Relaxed structures from a DFT study of these cases:
- N in place of one Ti atom 1.3 Å below the Al-terminated γ-TiAl(110) surface; indices of the four-atom cell
- N in place of one Ti atom 4.2 Å below the Al-terminated γ-TiAl(110) surface; indices of the four-atom cell

They can include metastable forms, forms that only their symmetry keeps from distorting, and reference structures, such as a clean host or a free molecule. Many lattices were held, and may come from another functional. Learned potentials proposed many of the starting structures, and made any amorphous part.

A slab (30 Al, 1 N and 23 Ti atoms), relaxed in rev-vdW-DF2 with the first 18 atoms held:
54
Lattice="8.5959 0 0 -2.7507 7.9604 0 0 0 24.7" pbc="T T F"
Al 4.298 0 5.5
Al -0.459 1.327 5.5
Al 3.381 2.654 5.5
Al -1.375 3.98 5.5
Al 2.464 5.307 5.5
Al -2.292 6.634 5.5
Ti 1.92 0.663 6.904
Ti 5.759 1.99 6.904
Ti 1.003 3.317 6.904
Ti 4.842 4.644 6.904
Ti 0.086 5.97 6.904
Ti 3.925 7.297 6.904
Al 4.298 0 8.307
Al -0.459 1.327 8.307
Al 3.381 2.654 8.307
Al -1.375 3.98 8.307
Al 2.464 5.307 8.307
Al -2.292 6.634 8.307
Ti 1.922 0.66 9.719
Ti 5.763 1.99 9.748
Ti 1.001 3.321 9.728
Ti 4.834 4.64 9.74
Ti 0.083 5.972 9.716
Ti 3.932 7.302 9.728
Al 4.301 0.011 11.12
Al -0.452 1.341 11.118
Al 3.376 2.648 11.124
Al 7.214 3.983 11.123
Al 2.463 5.318 11.109
Al 6.297 6.626 11.115
Ti 1.911 0.637 12.513
Ti 5.769 2.011 12.545
Ti 4.768 4.631 12.546
Ti 0.084 5.985 12.456
Ti 3.973 7.341 12.507
Ti 1.021 3.311 12.553
Al 4.29 0.025 13.918
Al -1.39 4.037 13.875
Al 2.441 5.359 13.873
Al 6.291 6.642 13.932
Al -0.463 1.365 14.032
Al 3.358 2.711 14.046
N 1.451 2.018 14.057
Ti 5.781 1.968 15.335
Ti 0.068 6.055 15.266
Ti 3.865 7.211 15.32
Ti 4.917 4.622 15.39
Ti 1.907 0.805 15.533
Al -0.822 3.81 16.509
Al 2.135 4.824 16.512
Al -2.258 6.64 16.654
Al 1.545 7.92 16.664
Al 7.926 1.121 16.817
Al 3.681 2.66 16.855

A slab (30 Al, 1 N and 23 Ti atoms), relaxed in rev-vdW-DF2 with the first 18 atoms held:
54
Lattice="8.5959 0 0 -2.7507 7.9604 0 0 0 24.7" pbc="T T F"
Al 4.298 0 5.5
Al -0.459 1.327 5.5
Al 3.381 2.654 5.5
Al -1.375 3.98 5.5
Al 2.464 5.307 5.5
Al -2.292 6.634 5.5
Ti 1.92 0.663 6.904
Ti 5.759 1.99 6.904
Ti 1.003 3.317 6.904
Ti 4.842 4.644 6.904
Ti 0.086 5.97 6.904
Ti 3.925 7.297 6.904
Al 4.298 0 8.307
Al -0.459 1.327 8.307
Al 3.381 2.654 8.307
Al -1.375 3.98 8.307
Al 2.464 5.307 8.307
Al -2.292 6.634 8.307
Ti 1.926 0.665 9.715
Ti 5.765 1.991 9.737
Ti 0.998 3.317 9.74
Ti 4.842 4.645 9.739
Ti 0.083 5.972 9.725
Ti 3.919 7.293 9.72
Al 4.298 0.011 11.12
Al -0.454 1.336 11.111
Al 3.374 2.652 11.118
Al -1.374 3.989 11.133
Al 2.452 5.307 11.12
Al -2.289 6.633 11.114
Ti 1.908 0.671 12.492
Ti 5.787 2.009 12.526
Ti 4.795 4.636 12.508
Ti 0.097 5.985 12.521
Ti 3.933 7.303 12.474
Ti 0.993 3.33 12.558
Al 4.315 0.018 13.923
Al 8.125 1.339 13.891
Al 3.384 2.648 13.894
Al 2.45 5.345 13.941
Al 6.297 6.631 13.901
Al 7.209 3.997 13.955
Ti 4.796 4.703 15.323
Ti 0.078 5.96 15.341
Ti 3.983 7.435 15.336
Ti 1.886 0.735 15.362
Ti 5.648 2.066 15.425
Al 4.288 0.028 16.629
Al 6.28 6.665 16.619
Al -0.369 1.637 16.662
N 1.467 1.973 16.695
Al 3.126 2.827 16.671
Al 7.041 4.065 16.723
Al 2.552 5.493 16.691

A slab (30 Al, 1 N and 23 Ti atoms), relaxed in rev-vdW-DF2 with the first 18 atoms held:
54
Lattice="8.5959 0 0 -2.7507 7.9604 0 0 0 24.7" pbc="T T F"
Al 4.298 0 5.5
Al -0.459 1.327 5.5
Al 3.381 2.654 5.5
Al -1.375 3.98 5.5
Al 2.464 5.307 5.5
Al -2.292 6.634 5.5
Ti 1.92 0.663 6.904
Ti 5.759 1.99 6.904
Ti 1.003 3.317 6.904
Ti 4.842 4.644 6.904
Ti 0.086 5.97 6.904
Ti 3.925 7.297 6.904
Al 4.298 0 8.307
Al -0.459 1.327 8.307
Al 3.381 2.654 8.307
Al -1.375 3.98 8.307
Al 2.464 5.307 8.307
Al -2.292 6.634 8.307
Ti 1.922 0.664 9.733
Ti 4.832 4.641 9.715
Ti 0.087 5.977 9.707
Ti 3.928 7.301 9.715
Ti 5.771 1.994 9.757
Ti 0.993 3.309 9.753
Al 4.298 0.017 11.129
Al -0.457 1.337 11.149
Al 3.378 2.648 11.123
Al 7.224 3.964 11.125
Al 2.449 5.299 11.085
Al -2.282 6.647 11.101
Ti 4.824 4.644 12.447
Ti 0.083 5.971 12.448
Ti 1.953 0.683 12.54
Ti 3.917 7.301 12.454
Ti 5.729 1.979 12.617
Ti 0.993 3.308 12.624
Al 2.467 5.359 13.782
Al 7.209 3.927 13.912
Al -2.263 6.669 13.883
Al 8.084 1.265 13.957
Al 3.352 2.723 13.984
Al 1.536 7.949 13.968
Ti 4.948 4.669 15.187
Ti 0.114 5.791 15.272
Ti 3.88 7.22 15.311
Ti 1.918 0.682 15.38
Al 0.832 3.196 15.482
Ti 5.261 1.966 15.804
N 3.795 3.227 15.935
Al 2.638 4.905 16.396
Al -2.241 6.61 16.62
Al 7.997 1.244 16.689
Al 7.111 3.9 16.655
Al 1.478 7.596 16.706

A slab (30 Al, 1 N and 23 Ti atoms), relaxed in rev-vdW-DF2 with the first 18 atoms held:
54
Lattice="8.5959 0 0 -2.7507 7.9604 0 0 0 24.7" pbc="T T F"
Al 4.298 0 5.5
Al -0.459 1.327 5.5
Al 3.381 2.654 5.5
Al -1.375 3.98 5.5
Al 2.464 5.307 5.5
Al -2.292 6.634 5.5
Ti 1.92 0.663 6.904
Ti 5.759 1.99 6.904
Ti 1.003 3.317 6.904
Ti 4.842 4.644 6.904
Ti 0.086 5.97 6.904
Ti 3.925 7.297 6.904
Al 4.298 0 8.307
Al -0.459 1.327 8.307
Al 3.381 2.654 8.307
Al -1.375 3.98 8.307
Al 2.464 5.307 8.307
Al -2.292 6.634 8.307
Ti 1.948 0.669 9.736
Ti 0.976 3.308 9.737
Ti 4.854 4.635 9.707
Ti 0.088 5.974 9.727
Ti 3.912 7.292 9.73
Ti 5.764 1.98 9.772
Al 4.319 0.002 11.149
Al 8.119 1.323 11.137
Al 3.395 2.645 11.086
Al 7.218 3.967 11.092
Al 2.469 5.301 11.118
Al 6.3 6.616 11.112
Ti 1.905 0.61 12.494
Ti 1.088 3.277 12.496
Ti 4.85 4.592 12.516
Ti 0.057 5.894 12.51
Ti 3.94 7.315 12.506
Al -0.435 1.259 13.939
Al 3.439 2.573 13.876
N 5.325 3.237 13.895
Al 7.221 3.878 13.873
Al 2.476 5.277 13.936
Al 6.305 6.599 13.937
Al 1.575 7.88 13.926
Ti 2.007 0.641 15.307
Ti 0.984 3.26 15.297
Ti 0.058 5.901 15.336
Ti 5.757 1.948 15.362
Ti 4.864 4.633 15.439
Ti 3.933 7.242 15.39
Al -0.408 1.28 16.64
Al 3.36 2.617 16.678
Al -1.334 3.93 16.688
Al 2.434 5.246 16.654
Al -2.248 6.634 16.67
Al 1.537 7.883 16.658

A slab (30 Al, 1 N and 23 Ti atoms), relaxed in rev-vdW-DF2 with the first 18 atoms held:
54
Lattice="8.5959 0 0 -2.7507 7.9604 0 0 0 24.7" pbc="T T F"
Al 4.298 0 5.5
Al -0.459 1.327 5.5
Al 3.381 2.654 5.5
Al -1.375 3.98 5.5
Al 2.464 5.307 5.5
Al -2.292 6.634 5.5
Ti 1.92 0.663 6.904
Ti 5.759 1.99 6.904
Ti 1.003 3.317 6.904
Ti 4.842 4.644 6.904
Ti 0.086 5.97 6.904
Ti 3.925 7.297 6.904
Al 4.298 0 8.307
Al -0.459 1.327 8.307
Al 3.381 2.654 8.307
Al -1.375 3.98 8.307
Al 2.464 5.307 8.307
Al -2.292 6.634 8.307
Ti 4.846 4.68 9.691
Ti 0.043 5.939 9.73
Ti 3.917 7.292 9.731
Ti 1.987 0.68 9.752
Ti 5.757 1.974 9.765
Ti 0.988 3.304 9.76
Al -0.44 1.31 11.107
Al 2.457 5.325 11.125
Al 6.294 6.65 11.124
Al 1.548 7.925 11.123
Al 3.42 2.615 11.185
N 5.322 3.252 11.209
Al 7.216 3.922 11.189
Ti 1.887 0.662 12.517
Ti 1.066 3.332 12.518
Ti 4.83 4.65 12.524
Ti 0.044 5.95 12.514
Ti 3.92 7.376 12.507
Al 4.293 0.055 13.902
Al 8.104 1.384 13.909
Al 2.446 5.359 13.94
Al 6.282 6.671 13.945
Al 3.362 2.701 13.97
Al -1.391 4.034 13.966
Ti 5.742 2.045 15.317
Ti 3.896 7.353 15.345
Ti 1.915 0.722 15.353
Ti 0.962 3.369 15.354
Ti 4.829 4.684 15.39
Ti 0.066 6.034 15.376
Al 4.283 0.067 16.655
Al 8.106 1.377 16.652
Al 3.364 2.702 16.678
Al 7.202 4.026 16.681
Al 2.437 5.357 16.676
Al -2.313 6.699 16.677
